Relaxed surfaces of Hf6AlN (R-3)

Miller indices refer to the conventional cell with roughly a = 8.4 Å, c = 7.6 Å. A slab's termination, or an adsorbate's site, needn't be the most stable one. Unless it was free, the lattice is the bulk crystal's, which may come from another functional.

A (4-2-23) slab (7 Al, 42 Hf and 7 N atoms), relaxed in r2SCAN with the first 21 atoms held:
56
Lattice="6.9811 0 0 -1.9689 13.5949 0 0 0 26.0062" pbc="T T F"
Hf 2.727 6.15 10.979
Hf 5.702 4.973 11.071
Hf 1.376 3.427 11.267
N 6.22 2.854 11.524
Hf 4.083 2.281 11.78
Hf 6.739 0.736 11.976
Hf 0.763 13.154 12.068
Al 3.491 11.582 12.328
Hf -0.763 10.01 12.588
Hf 2.211 8.833 12.681
Hf 4.867 7.288 12.877
N 2.73 6.715 13.133
Hf 0.593 6.142 13.389
Hf 3.248 4.597 13.585
Hf 6.223 3.42 13.678
Al 1.969 1.848 13.938
Hf 4.696 0.276 14.198
Hf -1.279 12.694 14.29
Hf 1.376 11.149 14.486
N -0.761 10.576 14.742
Hf 4.083 10.003 14.999
Al 6.96 0 7.902
Hf 0.663 12.162 7.918
Hf 3.628 10.767 8.029
N 4.219 8.65 8.15
Hf -0.678 9.373 8.378
Hf 2.149 8.102 8.668
Hf 4.838 6.657 8.814
Hf 0.818 5.287 8.916
Al 3.501 3.936 9.313
Hf 2.204 1.201 9.42
Hf 6.152 2.483 9.378
Hf 2.859 13.222 9.702
N 0.713 12.635 9.971
Hf -1.401 11.913 10.135
Hf 1.38 10.486 10.327
Hf 4.235 9.214 10.494
Al 0.002 7.683 10.683
Hf -0.284 8.425 15.18
Hf 2.752 7.185 15.326
Al 5.467 5.728 15.583
Hf 1.224 4.205 15.777
Hf 4.102 2.953 15.928
Hf -0.112 1.462 16.186
N 4.758 0.787 16.324
Hf 2.612 0.219 16.477
Hf -0.691 10.934 16.829
Hf 3.179 12.198 16.78
Al 1.94 9.456 16.935
Hf 4.637 8.147 17.363
Hf 0.63 6.766 17.468
Hf 3.327 5.309 17.63
Hf 6.155 4.027 17.896
N 1.249 4.78 18.115
Hf 4.756 1.308 18.328
Hf 1.864 2.691 18.25

A (01-11) slab (12 Al, 72 Hf and 12 N atoms), relaxed in r2SCAN:
96
Lattice="11.2761 0 0 -5.0699 15.5373 0 0 0 25.4621" pbc="T T F"
Hf 8.739 3.797 7.818
Hf 0.617 11.53 7.844
Al 11.151 0.044 8.026
Hf 6 7.222 8.146
Hf -2.183 14.961 8.143
N -0.834 4.896 8.199
N 2.292 12.667 8.216
Hf 3.462 10.774 8.44
Hf 0.339 3.011 8.504
Hf -2.132 6.731 8.503
Hf 1.035 14.503 8.505
Hf 3.511 2.533 8.83
Hf 6.611 10.233 8.84
Hf 3.958 13.775 9.046
Hf 0.803 5.979 9.119
Al 6.43 1.94 9.345
Al -1.714 9.698 9.355
Hf 9.322 1.398 9.666
Hf 3.763 5.499 9.736
Hf 1.224 9.135 9.723
Hf 6.918 13.269 9.669
Hf 6.806 4.857 9.898
Hf -1.323 12.625 9.898
N 5.581 6.7 10.112
N -2.531 14.47 10.152
Hf 1.429 0.898 10.297
Hf 4.435 8.635 10.261
Hf -1.433 4.592 10.516
Hf 1.721 12.344 10.522
Hf 4.36 0.169 10.613
Hf 7.422 7.914 10.638
Al 1.663 3.846 10.989
Al 4.781 11.603 10.95
Hf -0.919 7.513 11.243
Hf 2.205 15.282 11.239
Hf 4.651 3.122 11.47
Hf -3.49 10.873 11.453
Hf 5.184 14.609 11.741
N 9.046 0.961 11.845
Hf 2.053 6.837 11.783
Hf 7.794 2.832 11.949
N 0.849 8.719 11.871
Hf -0.346 10.617 11.948
Hf -0.444 2.159 12.305
Hf 5.159 6.346 12.262
Hf 2.66 9.924 12.339
Hf -2.967 14.115 12.262
Al 8.147 5.74 12.732
Al 0.026 13.516 12.73
Hf 5.513 9.331 13.123
Hf 2.411 1.56 13.158
Hf -0.137 5.141 13.2
Hf 3.014 12.91 13.2
Hf 5.449 0.887 13.513
Hf -2.757 8.638 13.514
N 4.197 2.757 13.617
N 7.324 10.537 13.591
Hf 2.989 4.647 13.721
Hf 6.12 12.419 13.679
Hf 8.592 0.597 13.992
Hf 0.386 8.383 14.009
Hf 5.968 3.973 14.223
Hf -2.184 11.742 14.22
Al 3.392 7.652 14.512
Al -4.766 15.409 14.474
Hf 8.883 3.55 14.849
Hf 0.751 11.342 14.824
Hf 6.452 6.912 14.94
Hf -1.67 14.663 14.946
Hf 0.538 2.821 15.165
Hf 3.738 10.621 15.201
N -0.573 4.786 15.31
N 2.592 12.555 15.35
Hf -1.781 6.631 15.564
Hf 1.367 14.398 15.564
Hf 6.949 10.121 15.739
Hf 4.41 13.757 15.726
Hf 3.92 2.32 15.796
Hf 1.255 5.987 15.793
Al 6.813 1.778 16.117
Al -1.389 9.558 16.107
Hf -3.906 13.277 16.343
Hf 4.215 5.48 16.416
Hf 9.732 1.186 16.632
Hf 1.562 9.023 16.622
Hf 1.628 0.708 16.958
Hf 7.138 4.753 16.957
Hf 4.711 8.482 17.022
Hf -0.972 12.525 16.959
N 5.881 6.588 17.246
Hf -0.92 4.295 17.319
Hf 2.173 12.033 17.316
N -2.269 14.36 17.263
Al 2.091 3.675 17.436
Hf 7.556 7.726 17.618
Hf -0.566 15.459 17.644

A (01-15) slab (7 Al, 42 Hf and 7 N atoms), relaxed in r2SCAN with the first 21 atoms held:
56
Lattice="8.3655 0 0 4.1827 12.3347 0 0 0 25.0645" pbc="T T F"
Hf 8.796 4.496 10.641
Hf 5.964 3.396 10.939
Hf 2.832 2.666 11.091
Al 8.365 1.545 11.291
Hf 5.534 0.424 11.491
Hf 6.584 12.029 11.643
Hf 3.752 10.929 11.941
N 4.183 4.166 12.031
Hf 8.796 9.739 12.121
Hf 5.964 8.638 12.419
Hf 2.832 7.909 12.571
Al 8.365 6.788 12.771
Hf 5.534 5.667 12.971
Hf 2.401 4.937 13.124
Hf 7.935 3.837 13.421
N 4.183 9.409 13.511
Hf 4.613 2.647 13.602
Hf 1.781 1.547 13.899
Hf 7.015 0.817 14.052
Al 8.365 12.031 14.252
Hf 5.534 10.91 14.452
Hf 7.909 7.481 7.628
Hf 4.92 7.041 7.931
Hf 10.109 5.345 8.017
N 8.358 0.928 8.089
Hf 6.976 4.674 8.127
Al 4.169 3.363 8.344
Hf 1.246 2.453 8.499
Hf 6.509 1.441 8.704
Hf 3.703 0.321 8.997
N 8.4 6.039 9.123
Hf 4.746 11.642 9.131
Hf 10.067 10.518 9.436
Hf 7.035 9.667 9.577
Hf 9.731 7.567 10.021
Al 4.158 8.734 9.995
Hf 6.647 6.748 10.266
Hf 3.795 5.663 10.35
N 8.349 11.234 10.558
Hf 10.74 10.175 14.631
Hf 7.898 9.1 14.836
N 8.351 2.324 14.974
Hf 4.601 7.927 15.142
Hf 10.046 6.943 15.289
Hf 7.128 6.062 15.489
Al 4.174 4.949 15.702
Hf 1.296 3.78 15.917
Hf 6.606 3.013 16.098
Hf 3.581 1.78 16.292
N 8.331 7.551 16.548
Hf 0.5 0.887 16.561
Hf 10.081 12.224 16.697
Hf 7.286 11.221 16.912
Al 4.174 10.285 17.032
Hf 9.598 9.158 17.292
Hf 6.591 8.416 17.385

A (01-15) slab (7 Al, 42 Hf and 7 N atoms), relaxed in r2SCAN with the first 21 atoms held:
56
Lattice="8.3655 0 0 4.1827 12.3347 0 0 0 25.4523" pbc="T T F"
Hf 5.964 3.396 10.939
Hf 2.832 2.666 11.091
Al 8.365 1.545 11.291
Hf 5.534 0.424 11.491
Hf 6.584 12.029 11.643
Hf 3.752 10.929 11.941
N 4.183 4.166 12.031
Hf 8.796 9.739 12.121
Hf 5.964 8.638 12.419
Hf 2.832 7.909 12.571
Al 8.365 6.788 12.771
Hf 5.534 5.667 12.971
Hf 2.401 4.937 13.124
Hf 7.935 3.837 13.421
N 4.183 9.409 13.511
Hf 4.613 2.647 13.602
Hf 1.781 1.547 13.899
Hf 7.015 0.817 14.052
Al 8.365 12.031 14.252
Hf 5.534 10.91 14.452
Hf 10.767 10.18 14.604
Hf 7.912 7.4 7.629
Hf 4.781 6.707 7.914
Hf 7.047 4.537 8.13
Hf 1.791 5.215 8.07
Al 4.217 3.421 8.402
Hf 1.131 2.359 8.637
Hf 6.645 1.373 8.846
Hf 3.67 0.365 8.991
N 8.405 6.01 9.11
Hf 4.764 11.834 9.226
Hf 10.101 10.553 9.422
Hf 6.998 9.7 9.604
Al 4.178 8.699 9.928
Hf 9.743 7.561 9.989
Hf 6.617 6.75 10.216
Hf 3.765 5.67 10.424
N 8.36 11.231 10.529
Hf 8.816 4.496 10.656
Hf 7.906 9.07 14.863
N 8.353 2.318 14.953
Hf 10.112 6.918 15.249
Hf 4.654 7.959 15.174
Hf 7.154 6.027 15.456
Al 4.173 4.955 15.725
Hf 9.591 3.802 15.946
Hf 6.624 3.042 16.079
Hf 3.564 1.951 16.379
Hf 0.463 0.893 16.532
N 8.42 7.459 16.506
Hf 10.184 12.171 16.829
Al 4.224 10.27 17.093
Hf 7.133 11.071 17.056
Hf 9.664 9.029 17.265
N 4.138 0.332 17.414
Hf 6.715 8.141 17.482

A (10-11) slab (6 Al, 36 Hf and 6 N atoms), relaxed in r2SCAN:
48
Lattice="5.4479 0 0 1.9499 10.7198 0 0 0 30.6931" pbc="T T F"
Al 0.138 0.145 7.883
Hf 1.786 2.579 8.357
Hf 2.793 7.987 8.4
Hf 4.732 10.29 8.94
Hf 3.765 4.918 8.981
Hf 4.541 2.044 9.707
Hf 5.468 7.429 9.758
N 2.728 3.333 10.074
N 3.694 8.699 10.142
Hf 0.97 4.649 10.529
Hf 1.944 9.981 10.62
Hf 1.764 1.707 11.285
Hf 2.735 7.034 11.302
Hf 3.721 4.125 11.906
Hf 4.712 9.486 11.934
Al 4.475 1.202 12.736
Al 5.439 6.542 12.731
Hf 0.74 3.585 13.543
Hf 1.705 8.909 13.578
Hf 1.784 0.633 14.11
Hf 2.779 5.98 14.124
Hf 3.463 3.08 14.905
Hf 4.443 8.444 14.922
N 1.749 4.432 15.347
N 2.724 9.792 15.347
Hf 4.503 0.421 15.772
Hf 5.483 5.784 15.788
Hf 0.719 2.885 16.569
Hf 1.714 8.232 16.583
Hf 3.743 10.675 17.115
Hf 2.758 5.28 17.151
Al 3.507 2.323 17.962
Al 4.471 7.663 17.957
Hf 5.225 4.74 18.787
Hf 6.184 10.099 18.759
Hf 0.763 1.831 19.391
Hf 1.734 7.158 19.408
Hf 3.504 9.603 20.073
Hf 2.528 4.216 20.164
N 5.252 0.165 20.551
N 6.218 5.532 20.619
Hf 3.478 1.436 20.935
Hf 4.405 6.821 20.986
Hf 5.181 3.947 21.712
Hf 6.163 9.294 21.753
Hf 0.705 0.878 22.293
Hf 1.712 6.286 22.336
Al 3.36 8.72 22.81
